Relaxed point defects in Ge2TeSe (R3m)

Each is one defect in a periodic cell, named by the atoms that it adds and removes. Nearby atoms may have rearranged, and its site needn't be the most stable one. Unless it was free, the lattice is the bulk crystal's, which may come from another functional.

One Se vacancy (Ge24Se11Te12, charge +2), relaxed in r2SCAN+rVV10:
47
Lattice="-8.0966 2.3373 -7.0542 -2.0241 -8.1805 -7.0542 -10.1207 1.1686 7.0542" pbc="T T T"
Se -10.071 -3.482 -10.654
Ge -8.111 -2.398 -8.651
Ge -10.157 -5.874 -8.578
Ge -6.132 -5.85 -8.649
Ge -12.206 -2.387 -8.612
Te -12.118 -4.653 -7.059
Te -8.047 -4.647 -7.129
Te -16.177 -4.672 -6.988
Te -10.103 -1.231 -7.046
Ge -7.866 -7.176 -4.973
Ge -10.157 -3.245 -4.989
Ge -4.018 -7.054 -4.869
Ge -14.199 -3.567 -4.889
Ge -18.234 -3.509 -4.853
Ge -6.117 -3.532 -4.89
Ge -12.108 0.016 -4.881
Ge -8.108 0.055 -4.872
Se -14.132 -5.875 -3.653
Se -8.059 -2.252 -3.652
Se -12.095 -2.239 -3.665
Se -5.984 -5.845 -3.642
Se -16.15 -2.304 -3.594
Se -4.054 -2.331 -3.6
Se -14.041 1.194 -3.637
Se -10.056 1.218 -3.585
Se -6.032 1.212 -3.6
Ge -6.149 -1.217 -1.572
Ge -12.123 -4.682 -1.523
Ge -8.204 -4.741 -1.49
Ge -14.218 -1.205 -1.544
Ge -10.126 -1.207 -1.477
Ge -2.024 -1.183 -1.519
Ge -12.182 2.346 -1.485
Ge -16.203 2.358 -1.545
Te -6.12 -3.541 -0.066
Te -16.169 0.046 -0.052
Te -14.119 -3.508 -0.046
Te -8.071 0.002 -0.018
Te -4.096 0.04 0.004
Te -18.207 3.504 -0.003
Te -10.11 -3.485 0.087
Te -12.102 0.034 0.055
Ge -10.318 1.068 2.06
Ge -12.228 -2.396 2.176
Ge -8.164 -2.327 2.19
Ge -14.254 1.124 2.184
Se -10.158 -1.108 3.411

One Se vacancy (Ge24Se11Te12, charge -2), loosely relaxed in r2SCAN+rVV10:
47
Lattice="-8.0966 2.3373 -7.0542 -2.0241 -8.1805 -7.0542 -10.1207 1.1686 7.0542" pbc="T T T"
Se -10.085 -3.409 -10.741
Ge -10.141 -5.801 -8.629
Ge -6.114 -5.764 -8.602
Ge -12.195 -2.304 -8.628
Ge -8.148 -2.278 -8.64
Te -16.117 -4.587 -7.07
Te -12.074 -4.572 -7.06
Te -8.129 -4.568 -7.064
Te -10.114 -1.129 -7.101
Ge -4.136 -6.972 -4.943
Ge -18.263 -3.462 -4.927
Ge -14.193 -3.389 -4.865
Ge -6.096 -3.427 -4.921
Ge -12.241 -0.005 -4.938
Ge -8.038 -0.025 -4.926
Ge -8.266 -6.98 -4.816
Se -6.059 -5.713 -3.678
Se -16.167 -2.231 -3.658
Se -7.979 -2.208 -3.683
Se -3.955 -2.233 -3.659
Se -14.189 1.226 -3.673
Se -10.078 1.291 -3.676
Se -14.157 -5.739 -3.632
Se -6.019 1.277 -3.634
Se -12.23 -2.167 -3.545
Ge -10.139 -6.295 -3.19
Ge -12.005 -4.775 -1.712
Ge -8.294 -4.774 -1.718
Ge -14.037 -1.197 -1.717
Ge -6.181 -1.169 -1.639
Ge -2.103 -1.16 -1.589
Ge -10.174 -1.14 -1.641
Ge -12.039 2.383 -1.562
Ge -16.214 2.489 -1.34
Te -14.123 -3.419 -0.119
Te -10.108 -3.445 -0.114
Te -6.063 -3.442 -0.073
Te -16.187 0.082 -0.067
Te -12.092 0.066 -0.071
Te -8.086 0.066 -0.068
Te -4.042 0.084 -0.087
Te -12.163 -6.908 0.014
Ge -12.149 -2.301 2.093
Ge -8.105 -2.304 2.106
Ge -14.157 1.236 2.154
Ge -10.07 1.2 2.276
Se -10.09 -1.134 3.386

One Se vacancy (Ge24Se11Te12, charge -3, atomic moments summing to 0.6 μB), loosely relaxed in r2SCAN+rVV10:
47
Lattice="-8.0966 2.3373 -7.0542 -2.0241 -8.1805 -7.0542 -10.1207 1.1686 7.0542" pbc="T T T"
Se -10.061 -3.412 -10.732
Ge -10.152 -5.818 -8.626
Ge -6.109 -5.79 -8.58
Ge -12.209 -2.313 -8.617
Ge -8.119 -2.288 -8.593
Te -16.138 -4.602 -7.103
Te -12.077 -4.594 -7.051
Te -10.102 -1.139 -7.078
Te -8.126 -4.606 -7.034
Ge -4.128 -6.969 -4.939
Ge -18.271 -3.486 -4.945
Ge -14.188 -3.398 -4.878
Ge -6.102 -3.398 -4.941
Ge -8.066 -0.057 -4.921
Ge -12.249 -0.028 -4.904
Ge -8.261 -6.943 -4.82
Se -6.036 -5.733 -3.667
Se -16.157 -2.253 -3.664
Se -3.939 -2.256 -3.656
Se -10.062 1.264 -3.66
Se -14.139 -5.736 -3.64
Se -7.979 -2.232 -3.631
Se -14.191 1.205 -3.638
Se -6.02 1.273 -3.642
Se -12.231 -2.183 -3.524
Ge -10.116 -6.023 -3.331
Ge -8.321 -4.758 -1.759
Ge -12.035 -4.758 -1.716
Ge -14.096 -1.175 -1.661
Ge -6.176 -1.181 -1.624
Ge -2.088 -1.162 -1.571
Ge -10.196 -1.146 -1.649
Ge -12.079 2.391 -1.566
Ge -16.215 2.551 -1.593
Te -14.116 -3.442 -0.079
Te -10.106 -3.447 -0.12
Te -6.053 -3.445 -0.051
Te -12.093 0.069 -0.063
Te -8.08 0.056 -0.058
Te -4.029 0.065 -0.062
Te -12.129 -6.931 -0.028
Te -16.176 0.064 -0.01
Ge -12.151 -2.298 2.108
Ge -8.112 -2.311 2.13
Ge -14.198 1.228 2.118
Ge -10.057 1.244 2.271
Se -10.069 -1.122 3.412

One Te vacancy (Ge24Se12Te11, charge +2), relaxed in r2SCAN+rVV10:
47
Lattice="-8.0966 2.3373 -7.0542 -2.0241 -8.1805 -7.0542 -10.1207 1.1686 7.0542" pbc="T T T"
Se -10.077 -3.425 -10.567
Ge -10.143 -5.861 -8.562
Ge -6.101 -5.923 -8.574
Ge -12.213 -2.391 -8.588
Ge -8.174 -2.333 -8.565
Te -16.206 -4.688 -7.086
Te -12.112 -4.672 -7.058
Te -10.144 -1.099 -7.06
Te -8.051 -4.651 -7.048
Ge -10.115 -3.593 -4.962
Ge -8.17 -6.997 -4.95
Ge -4.054 -6.963 -4.856
Ge -14.246 -3.555 -4.933
Ge -6.068 -3.505 -4.875
Ge -8.078 -0.021 -4.889
Ge -18.261 -3.533 -4.833
Ge -12.099 0 -4.757
Se -10.06 -5.799 -3.705
Se -16.231 -2.357 -3.664
Se -14.15 -5.783 -3.648
Se -5.966 -5.783 -3.616
Se -8.004 -2.253 -3.629
Se -10.085 1.168 -3.568
Se -12.089 -2.488 -3.538
Se -3.9 -2.243 -3.517
Se -5.993 1.189 -3.537
Se -14.272 1.283 -3.54
Ge -12.168 -4.508 -1.771
Ge -2.187 -1.266 -1.687
Ge -16.039 2.202 -1.744
Ge -8.124 -4.699 -1.526
Ge -14.201 -1.217 -1.493
Ge -10.158 -1.168 -1.508
Ge -6.135 -1.202 -1.522
Ge -12.173 2.289 -1.503
Te -14.12 -3.529 -0.067
Te -16.159 0.042 -0.055
Te -10.139 -3.517 -0.039
Te -6.081 -3.51 -0.004
Te -12.131 0.009 0.008
Te -8.076 0.025 0.005
Te -3.979 -0.04 -0.007
Ge -8.188 -2.398 2.103
Ge -10.179 1.129 2.141
Ge -12.13 -2.392 2.195
Ge -14.218 1.205 2.19
Se -10.08 -1.181 3.392

One Te vacancy (Ge24Se12Te11, charge -2), relaxed in r2SCAN+rVV10:
47
Lattice="-8.0966 2.3373 -7.0542 -2.0241 -8.1805 -7.0542 -10.1207 1.1686 7.0542" pbc="T T T"
Se -10.104 -3.446 -10.712
Ge -10.182 -5.888 -8.659
Ge -12.238 -2.38 -8.698
Ge -6.024 -5.811 -8.567
Ge -8.155 -2.34 -8.601
Te -12.166 -4.672 -7.155
Te -16.18 -4.627 -7.151
Te -8.097 -4.656 -7.114
Te -10.18 -1.181 -7.14
Ge -5.94 -3.492 -5.092
Ge -18.4 -3.598 -5.02
Ge -8.178 0.075 -4.974
Ge -8.16 -7.022 -4.949
Ge -4.001 -7.028 -4.939
Ge -14.225 -3.574 -4.908
Ge -10.127 -3.425 -4.94
Ge -12.209 -0.024 -4.894
Se -6.124 1.201 -3.754
Se -14.126 -5.825 -3.673
Se -10.117 -5.845 -3.665
Se -6.037 -5.756 -3.716
Se -16.157 -2.328 -3.668
Se -3.983 -2.261 -3.679
Se -14.15 1.237 -3.686
Se -12.108 -2.33 -3.632
Se -8.146 -2.227 -3.65
Se -10.121 1.194 -3.555
Ge -10.187 -1.265 -1.672
Ge -8.137 -4.649 -1.604
Ge -14.336 -1.163 -1.574
Ge -6.071 -1.202 -1.644
Ge -12.219 2.294 -1.631
Ge -16.433 2.664 -1.46
Ge -11.807 -6.047 -0.238
Ge -1.313 -0.778 -0.221
Te -10.131 -3.533 -0.086
Te -6.059 -3.463 -0.083
Te -12.18 0.002 -0.106
Te -8.073 0.01 -0.099
Te -3.945 -0.02 -0.075
Te -14.157 -3.44 -0.036
Te -16.287 0.124 -0.048
Ge -8.21 -2.413 2.093
Ge -12.149 -2.304 2.123
Ge -14.135 1.173 2.092
Ge -10.159 1.15 2.077
Se -10.105 -1.112 3.365

One Te vacancy (Ge24Se12Te11, charge -1, atomic moments summing to 0.6 μB), loosely relaxed in r2SCAN+rVV10:
47
Lattice="-8.0966 2.3373 -7.0542 -2.0241 -8.1805 -7.0542 -10.1207 1.1686 7.0542" pbc="T T T"
Se -10.112 -3.441 -10.677
Ge -12.256 -2.363 -8.694
Ge -10.178 -5.876 -8.642
Ge -6.038 -5.831 -8.59
Ge -8.155 -2.328 -8.604
Te -16.18 -4.628 -7.164
Te -12.163 -4.655 -7.148
Te -8.098 -4.658 -7.139
Te -10.169 -1.163 -7.122
Ge -5.924 -3.484 -5.082
Ge -8.157 -7.021 -4.945
Ge -4.02 -7.021 -4.928
Ge -18.408 -3.567 -4.913
Ge -14.229 -3.58 -4.923
Ge -10.134 -3.43 -4.927
Ge -12.214 -0.017 -4.889
Ge -8.2 0.079 -4.933
Se -10.113 -5.853 -3.668
Se -14.133 -5.829 -3.69
Se -6.024 -5.757 -3.705
Se -16.199 -2.352 -3.68
Se -3.966 -2.269 -3.693
Se -8.111 -2.21 -3.678
Se -14.173 1.243 -3.656
Se -6.117 1.21 -3.707
Se -12.111 -2.324 -3.639
Se -10.138 1.182 -3.559
Ge -10.2 -1.25 -1.673
Ge -8.132 -4.641 -1.597
Ge -14.312 -1.201 -1.587
Ge -6.071 -1.204 -1.647
Ge -12.222 2.305 -1.636
Ge -16.423 2.662 -1.503
Ge -1.323 -0.824 -0.296
Ge -11.739 -6.012 -0.161
Te -10.115 -3.531 -0.083
Te -6.065 -3.463 -0.08
Te -12.185 -0.001 -0.118
Te -8.066 -0.006 -0.11
Te -3.926 -0.032 -0.102
Te -16.248 0.108 -0.092
Te -14.152 -3.5 -0.047
Ge -8.225 -2.39 2.095
Ge -12.15 -2.311 2.11
Ge -14.153 1.179 2.093
Ge -10.174 1.159 2.063
Se -10.131 -1.105 3.347

One Ge vacancy (Ge23Se12Te12, charge -2), relaxed in r2SCAN+rVV10:
47
Lattice="-8.0966 2.3373 -7.0542 -2.0241 -8.1805 -7.0542 -10.1207 1.1686 7.0542" pbc="T T T"
Se -10.198 -3.387 -10.565
Ge -12.104 -2.38 -8.663
Ge -8.172 -2.378 -8.653
Ge -10.168 -5.892 -8.617
Ge -6.138 -5.893 -8.646
Te -16.198 -4.67 -7.055
Te -12.109 -4.668 -7.079
Te -8.08 -4.663 -7.108
Te -10.083 -1.143 -7.084
Te -20.169 -4.638 -7.022
Te -14.151 -1.147 -7.032
Ge -8.146 -7.045 -4.922
Ge -10.153 -3.531 -4.923
Ge -6.113 -3.53 -4.883
Ge -14.237 -3.447 -4.868
Ge -12.183 -0.032 -4.916
Ge -4.05 -6.96 -4.839
Ge -8.056 -0.003 -4.821
Se -10.062 -5.804 -3.658
Se -14.141 -5.792 -3.63
Se -6.044 -5.81 -3.632
Se -16.085 -2.286 -3.575
Se -12.061 -2.304 -3.631
Se -8.056 -2.317 -3.616
Se -4.082 -2.33 -3.564
Se -14.109 1.224 -3.621
Se -10.049 1.216 -3.628
Se -6.024 1.084 -3.492
Ge -14.265 -1.225 -1.614
Ge -6.078 -1.11 -1.633
Ge -12.178 -4.712 -1.525
Ge -8.124 -4.69 -1.512
Ge -10.168 -1.228 -1.535
Ge -1.96 -1.145 -1.519
Ge -16.226 2.312 -1.539
Ge -12.2 2.313 -1.542
Te -14.146 -3.497 -0.03
Te -10.108 -3.529 0.013
Te -16.175 0.005 -0.039
Te -12.132 0.009 -0.043
Te -8.074 0.018 -0.028
Te -4.005 0.018 -0.042
Ge -10.19 1.133 2.149
Ge -12.215 -2.399 2.224
Ge -8.068 -2.445 2.183
Ge -14.264 1.144 2.226
Se -10.059 -1.154 3.42

One interstitial Se atom (Ge24Se13Te12, charge -2), loosely relaxed in r2SCAN+rVV10:
49
Lattice="-8.0966 2.3373 -7.0542 -2.0241 -8.1805 -7.0542 -10.1207 1.1686 7.0542" pbc="T T T"
Se -10.133 -3.54 -10.671
Ge -6.089 -5.865 -8.764
Ge -8.117 -2.336 -8.756
Ge -10.011 -5.794 -8.655
Ge -12.133 -2.343 -8.476
Te -16.125 -4.675 -7.076
Te -12.049 -4.675 -7.086
Te -7.952 -4.583 -7.149
Te -9.983 -1.121 -7.103
Te -14.105 -1.148 -6.912
Se -5.313 -3.069 -5.426
Ge -7.989 -7.036 -4.959
Ge -10.095 -3.404 -4.981
Ge -12.135 -0.001 -4.97
Ge -4.016 -7.07 -4.932
Ge -14.165 -3.559 -4.944
Ge -18.285 -3.544 -4.879
Ge -2.799 -3.507 -4.887
Ge -4.443 -0.653 -4.883
Ge -8.156 0.059 -4.945
Se -13.951 -5.831 -3.665
Se -9.866 -5.697 -3.75
Se -16.075 -2.28 -3.68
Se -12.035 -2.255 -3.711
Se -14.044 1.22 -3.698
Se -10.054 1.222 -3.669
Se -6.113 1.132 -3.618
Se -5.931 -6.187 -3.5
Se -8.351 -2.037 -3.53
Ge -6.178 -3.544 -3.22
Se -3.694 -2.124 -2.913
Ge -12.06 -4.813 -1.977
Ge -16.224 2.463 -1.982
Ge -14.156 -1.158 -1.861
Ge -8.159 -4.713 -1.452
Ge -10.166 -1.204 -1.484
Ge -1.893 -1.071 -1.52
Ge -12.155 2.308 -1.517
Ge -6.075 -1.156 -1.417
Te -13.956 -3.599 -0.542
Te -16.143 0.227 -0.534
Te -11.865 -6.879 -0.149
Te -10.087 -3.481 0.008
Te -8.043 0.067 -0.007
Te -3.961 0.096 -0.039
Te -12.188 -0.04 0.149
Ge -10.152 1.144 2.013
Ge -8.146 -2.3 2.113
Se -9.994 -1.009 3.378

One interstitial Te atom (Ge24Se12Te13, charge -2), relaxed in r2SCAN+rVV10:
49
Lattice="-8.0966 2.3373 -7.0542 -2.0241 -8.1805 -7.0542 -10.1207 1.1686 7.0542" pbc="T T T"
Se -9.915 -3.474 -10.642
Se -13.897 -4.15 -10.041
Ge -6.022 -5.913 -8.802
Ge -10.06 -5.747 -8.741
Ge -12.15 -2.444 -8.696
Ge -8.124 -2.291 -8.733
Te -7.962 -4.626 -7.29
Te -16.056 -4.647 -7.062
Te -12.009 -4.647 -7.051
Te -10.027 -1.123 -7.114
Ge -8.272 -7.06 -5.079
Te -5.153 -4.026 -5.091
Ge -10.15 -3.594 -5.012
Ge -18.273 -3.528 -4.963
Ge -4.168 -6.688 -4.865
Ge -14.141 -3.457 -4.946
Ge -8.174 0.019 -4.875
Ge -12.029 0.077 -4.905
Se -10.176 -5.948 -3.802
Ge -7.394 -4.607 -3.82
Se -14.003 -5.747 -3.733
Se -11.945 -2.261 -3.723
Se -16.016 -2.185 -3.684
Se -14.065 1.257 -3.719
Se -6.043 1.251 -3.684
Se -10.038 1.171 -3.577
Se -8.085 -1.972 -3.315
Se -3.902 -1.713 -3.191
Ge -11.936 -4.846 -1.971
Ge -14.17 -1.09 -1.768
Ge -10.127 -1.184 -1.671
Ge -16.174 2.276 -1.667
Ge -6.13 -1.059 -1.593
Ge -2.007 -1.084 -1.494
Ge -12.121 2.096 -1.4
Ge -7.995 -4.611 -1.292
Te -13.875 -3.546 -0.667
Te -11.912 -6.886 -0.119
Te -10.059 -3.45 -0.087
Te -5.898 -3.392 -0.056
Te -16.103 0.011 -0.116
Te -8.077 0.137 -0.042
Te -3.903 0.163 0.053
Te -12.126 -0.301 0.264
Ge -8.13 -2.285 2.098
Ge -10.199 0.988 2.077
Ge -14.192 1.196 2.118
Ge -12.566 -2.123 2.449
Se -9.973 -1.126 3.493

One interstitial Te atom (Ge24Se12Te13, charge -1, atomic moments summing to 0.6 μB), loosely relaxed in r2SCAN+rVV10:
49
Lattice="-8.0966 2.3373 -7.0542 -2.0241 -8.1805 -7.0542 -10.1207 1.1686 7.0542" pbc="T T T"
Se -9.953 -3.455 -10.623
Se -13.921 -4.027 -10.055
Ge -6.075 -5.933 -8.834
Ge -10.07 -5.765 -8.681
Ge -8.1 -2.273 -8.711
Ge -12.115 -2.408 -8.62
Te -7.944 -4.601 -7.269
Te -16.087 -4.645 -7.056
Te -10.007 -1.119 -7.087
Te -12.021 -4.649 -7.035
Te -5.015 -4.003 -5.245
Ge -8.237 -7.11 -5.038
Ge -10.171 -3.54 -4.998
Ge -18.267 -3.519 -4.943
Ge -14.165 -3.482 -4.941
Ge -12.011 0.076 -4.924
Ge -4.122 -6.741 -4.791
Ge -8.132 0.041 -4.842
Ge -7.389 -4.525 -3.965
Se -10.166 -5.902 -3.773
Se -14.042 -5.786 -3.708
Se -11.962 -2.251 -3.715
Se -16.053 -2.198 -3.693
Se -14.049 1.229 -3.707
Se -6.038 1.236 -3.658
Se -10.022 1.205 -3.559
Se -8.084 -1.971 -3.318
Se -3.947 -1.872 -3.202
Ge -11.924 -4.919 -1.931
Ge -14.183 -1.044 -1.796
Ge -10.137 -1.194 -1.637
Ge -16.165 2.292 -1.642
Ge -6.092 -1.078 -1.54
Ge -2.034 -1.116 -1.533
Ge -8.016 -4.634 -1.352
Ge -12.137 2.163 -1.444
Te -13.935 -3.542 -0.755
Te -11.957 -6.931 -0.107
Te -10.057 -3.489 -0.101
Te -16.094 0.018 -0.11
Te -5.939 -3.42 -0.03
Te -8.057 0.117 -0.006
Te -3.917 0.159 0.029
Te -12.152 -0.189 0.201
Ge -8.139 -2.298 2.085
Ge -10.208 1.009 2.076
Ge -14.187 1.15 2.154
Ge -12.437 -2.133 2.393
Se -9.986 -1.119 3.492

One interstitial Ge atom (Ge25Se12Te12, charge +4), loosely relaxed in r2SCAN+rVV10:
49
Lattice="-8.0966 2.3373 -7.0542 -2.0241 -8.1805 -7.0542 -10.1207 1.1686 7.0542" pbc="T T T"
Se -9.967 -3.515 -10.648
Ge -6.25 -5.978 -8.682
Ge -10.248 -5.94 -8.61
Ge -12.208 -2.37 -8.628
Ge -8.142 -2.383 -8.593
Te -16.139 -4.652 -7.082
Te -8.105 -4.698 -7.089
Te -12.131 -4.648 -7.087
Te -10.134 -1.158 -7.062
Te -20.102 -4.617 -6.939
Ge -4.242 -2.915 -5.479
Ge -8.207 -7.126 -4.876
Ge -4.133 -7.092 -4.921
Ge -6.555 -3.829 -4.92
Ge -10.224 -3.585 -4.889
Ge -18.202 -3.55 -4.874
Ge -14.147 -3.491 -4.871
Ge -12.154 -0.044 -4.875
Ge -8.151 -0.047 -4.947
Se -8.048 -2.319 -3.655
Se -10.16 -5.857 -3.612
Se -6.148 -5.892 -3.603
Se -14.036 -5.728 -3.621
Se -16.091 -2.251 -3.58
Se -12.08 -2.31 -3.615
Se -14.129 1.175 -3.565
Se -10.091 1.191 -3.643
Se -6.066 1.25 -3.632
Se -3.742 -1.836 -3.243
Ge -14.254 -1.225 -1.711
Ge -11.991 -4.811 -1.623
Ge -6.122 -1.254 -1.566
Ge -12.196 2.292 -1.564
Ge -8.087 -4.732 -1.525
Ge -10.168 -1.21 -1.547
Ge -16.166 2.334 -1.48
Ge -2.002 -1.137 -1.36
Te -14.181 -3.649 -0.359
Te -12.104 0.02 -0.068
Te -6.055 -3.518 -0.032
Te -10.145 -3.45 0.025
Te -16.124 -0.018 -0.026
Te -8.109 0.017 -0.012
Te -4.074 0.019 0.041
Ge -10.164 1.092 2.094
Ge -11.81 -2.532 2.193
Ge -8.047 -2.359 2.173
Ge -14.066 1.382 2.272
Se -10.024 -1.181 3.438

One interstitial Ge atom (Ge25Se12Te12, charge +2), loosely relaxed in r2SCAN+rVV10:
49
Lattice="-8.0966 2.3373 -7.0542 -2.0241 -8.1805 -7.0542 -10.1207 1.1686 7.0542" pbc="T T T"
Se -10.124 -3.499 -10.73
Ge -10.198 -5.87 -8.586
Ge -6.167 -5.887 -8.636
Ge -12.162 -2.451 -8.611
Ge -8.162 -2.422 -8.634
Te -12.149 -4.712 -7.051
Te -10.094 -1.143 -7.112
Te -16.146 -4.668 -6.992
Te -8.192 -4.635 -7.05
Te -4.054 -4.646 -7.005
Ge -4.104 -7.055 -4.916
Ge -8.04 -7.037 -4.877
Ge -10.169 -3.572 -4.907
Ge -6.327 -3.631 -4.922
Ge -18.208 -3.505 -4.9
Ge -14.172 -3.402 -4.891
Ge -12.117 0.011 -4.897
Ge -8.202 -0.049 -4.894
Se -4.362 -2.471 -3.693
Se -6.066 1.206 -3.658
Se -9.99 -5.859 -3.588
Se -6.065 -5.842 -3.61
Se -8.157 -2.309 -3.611
Se -16.132 -2.245 -3.594
Se -12.042 -2.234 -3.638
Se -10.078 1.221 -3.633
Se -14.016 1.259 -3.602
Se -14.22 -5.288 -3.255
Ge -6.073 -1.301 -1.651
Ge -10.164 -1.255 -1.6
Ge -16.158 2.28 -1.575
Ge -8.15 -4.722 -1.47
Ge -12.175 -4.616 -1.511
Ge -14.178 -1.227 -1.543
Ge -12.218 2.331 -1.548
Ge -1.986 -1.148 -1.391
Te -6.01 -3.517 -0.11
Te -12.106 0.015 -0.124
Te -8.104 0.007 -0.054
Te -4.031 -0.003 -0.09
Te -12.08 -6.971 -0.042
Te -16.201 -0.04 -0.047
Te -10.074 -3.428 0.073
Ge -12.344 -2.463 2.117
Ge -7.923 -2.409 2.136
Ge -14.551 0.963 2.087
Ge -9.647 0.887 2.159
Ge -12.057 0.535 3.064
Se -9.695 -1.284 3.487

One interstitial Ge atom (Ge25Se12Te12, charge +1, atomic moments summing to 0.6 μB), relaxed in r2SCAN+rVV10:
49
Lattice="-8.0966 2.3373 -7.0542 -2.0241 -8.1805 -7.0542 -10.1207 1.1686 7.0542" pbc="T T T"
Se -10.115 -3.516 -10.724
Ge -12.171 -2.439 -8.657
Ge -10.188 -5.87 -8.614
Ge -6.197 -5.865 -8.607
Ge -8.147 -2.407 -8.643
Te -12.15 -4.712 -7.074
Te -10.104 -1.144 -7.136
Te -16.146 -4.713 -7.002
Te -8.213 -4.632 -7.047
Te -4.038 -4.642 -6.994
Ge -14.179 -3.339 -4.952
Ge -4.083 -7.08 -4.925
Ge -8.096 -7.044 -4.862
Ge -6.286 -3.679 -4.91
Ge -10.161 -3.579 -4.896
Ge -18.214 -3.509 -4.884
Ge -12.122 0.021 -4.91
Ge -8.152 -0.047 -4.897
Se -4.321 -2.568 -3.667
Se -12.042 -2.209 -3.667
Se -10.042 -5.851 -3.568
Se -6.051 -5.907 -3.621
Se -8.135 -2.312 -3.618
Se -16.15 -2.231 -3.64
Se -14.044 1.241 -3.606
Se -10.053 1.194 -3.646
Se -6.016 1.168 -3.627
Se -14.225 -5.119 -3.204
Ge -6.116 -1.243 -1.659
Ge -10.136 -1.263 -1.579
Ge -14.166 -1.236 -1.556
Ge -16.16 2.246 -1.597
Ge -8.138 -4.754 -1.482
Ge -12.15 -4.61 -1.494
Ge -12.209 2.305 -1.535
Ge -2.001 -1.118 -1.364
Te -6 -3.511 -0.139
Te -16.193 -0.064 -0.073
Te -12.107 -0.017 -0.098
Te -8.07 -0.012 -0.088
Te -4.045 0.017 -0.064
Te -12.065 -6.978 -0.047
Te -10.034 -3.471 0.069
Ge -12.357 -2.437 2.134
Ge -7.958 -2.386 2.1
Ge -14.462 0.882 2.142
Ge -9.775 0.893 2.168
Ge -12.103 0.748 3.195
Se -9.755 -1.305 3.439

Se in place of one Ge atom (Ge23Se13Te12, charge +2), relaxed in r2SCAN+rVV10:
48
Lattice="-8.0966 2.3373 -7.0542 -2.0241 -8.1805 -7.0542 -10.1207 1.1686 7.0542" pbc="T T T"
Se -10.06 -3.482 -10.669
Ge -12.155 -2.31 -8.673
Ge -6.102 -5.863 -8.58
Ge -8.12 -2.365 -8.582
Se -10.244 -5.903 -8.243
Te -16.175 -4.664 -7.084
Te -10.111 -1.158 -7.117
Te -12.184 -4.612 -7.005
Te -7.938 -4.583 -6.913
Ge -4.082 -7.056 -4.906
Ge -8.169 -7.023 -4.885
Ge -10.146 -3.559 -4.868
Ge -18.274 -3.535 -4.885
Ge -14.172 -3.539 -4.883
Ge -6.111 -3.528 -4.887
Ge -12.147 0.009 -4.91
Ge -8.126 0.001 -4.892
Se -6.085 -5.84 -3.699
Se -16.092 -2.278 -3.716
Se -8.072 -2.315 -3.66
Se -10.134 1.167 -3.664
Se -14.118 -5.779 -3.621
Se -10.101 -5.828 -3.589
Se -12.08 -2.303 -3.644
Se -3.976 -2.29 -3.59
Se -14.111 1.224 -3.632
Se -6.033 1.219 -3.611
Ge -8.132 -4.701 -1.552
Ge -10.232 -1.222 -1.584
Ge -6.065 -1.2 -1.613
Ge -2.05 -1.191 -1.561
Ge -12.237 2.266 -1.576
Ge -12.18 -4.709 -1.521
Ge -14.216 -1.198 -1.532
Ge -16.235 2.317 -1.516
Te -6.031 -3.486 -0.118
Te -12.13 -7.002 -0.006
Te -14.145 -3.483 -0.01
Te -10.103 -3.494 -0.032
Te -8.1 -0.091 0.037
Te -16.164 0.011 -0.007
Te -12.147 -0.002 -0.03
Te -4.023 0.006 -0.05
Ge -12.145 -2.389 2.184
Ge -8.114 -2.317 2.165
Ge -14.211 1.189 2.187
Ge -10.137 1.165 2.186
Se -10.036 -1.133 3.41

Se in place of one Ge atom (Ge23Se13Te12, charge +1, atomic moments summing to 0.6 μB), loosely relaxed in r2SCAN+rVV10:
48
Lattice="-8.0966 2.3373 -7.0542 -2.0241 -8.1805 -7.0542 -10.1207 1.1686 7.0542" pbc="T T T"
Se -10.066 -3.494 -10.682
Ge -12.178 -2.322 -8.679
Ge -6.112 -5.843 -8.569
Ge -8.114 -2.379 -8.573
Se -10.334 -5.946 -8.227
Te -16.16 -4.661 -7.088
Te -10.104 -1.158 -7.121
Te -12.223 -4.593 -7.021
Te -7.905 -4.563 -6.904
Ge -4.092 -7.057 -4.916
Ge -8.153 -7.023 -4.88
Ge -18.276 -3.538 -4.893
Ge -14.166 -3.545 -4.87
Ge -10.146 -3.549 -4.876
Ge -6.128 -3.538 -4.897
Ge -12.169 -0.012 -4.912
Ge -8.142 -0.014 -4.914
Se -6.028 -5.824 -3.662
Se -16.073 -2.269 -3.707
Se -10.153 1.153 -3.705
Se -14.108 -5.786 -3.617
Se -10.081 -5.812 -3.607
Se -12.073 -2.298 -3.617
Se -8.055 -2.296 -3.65
Se -3.947 -2.278 -3.598
Se -14.108 1.222 -3.615
Se -6.045 1.215 -3.623
Ge -8.14 -4.709 -1.565
Ge -10.209 -1.224 -1.581
Ge -6.087 -1.202 -1.606
Ge -2.061 -1.194 -1.569
Ge -12.232 2.282 -1.59
Ge -12.182 -4.708 -1.515
Ge -14.216 -1.2 -1.515
Ge -16.234 2.319 -1.516
Te -6.03 -3.486 -0.121
Te -4.024 0.013 -0.058
Te -12.12 -6.999 -0.004
Te -14.126 -3.493 0.005
Te -10.095 -3.494 -0.03
Te -16.162 0.032 0.004
Te -12.13 0.013 -0.038
Te -8.081 -0.129 0.054
Ge -12.157 -2.398 2.166
Ge -8.125 -2.304 2.175
Ge -14.224 1.18 2.174
Ge -10.141 1.165 2.187
Se -10.037 -1.115 3.417
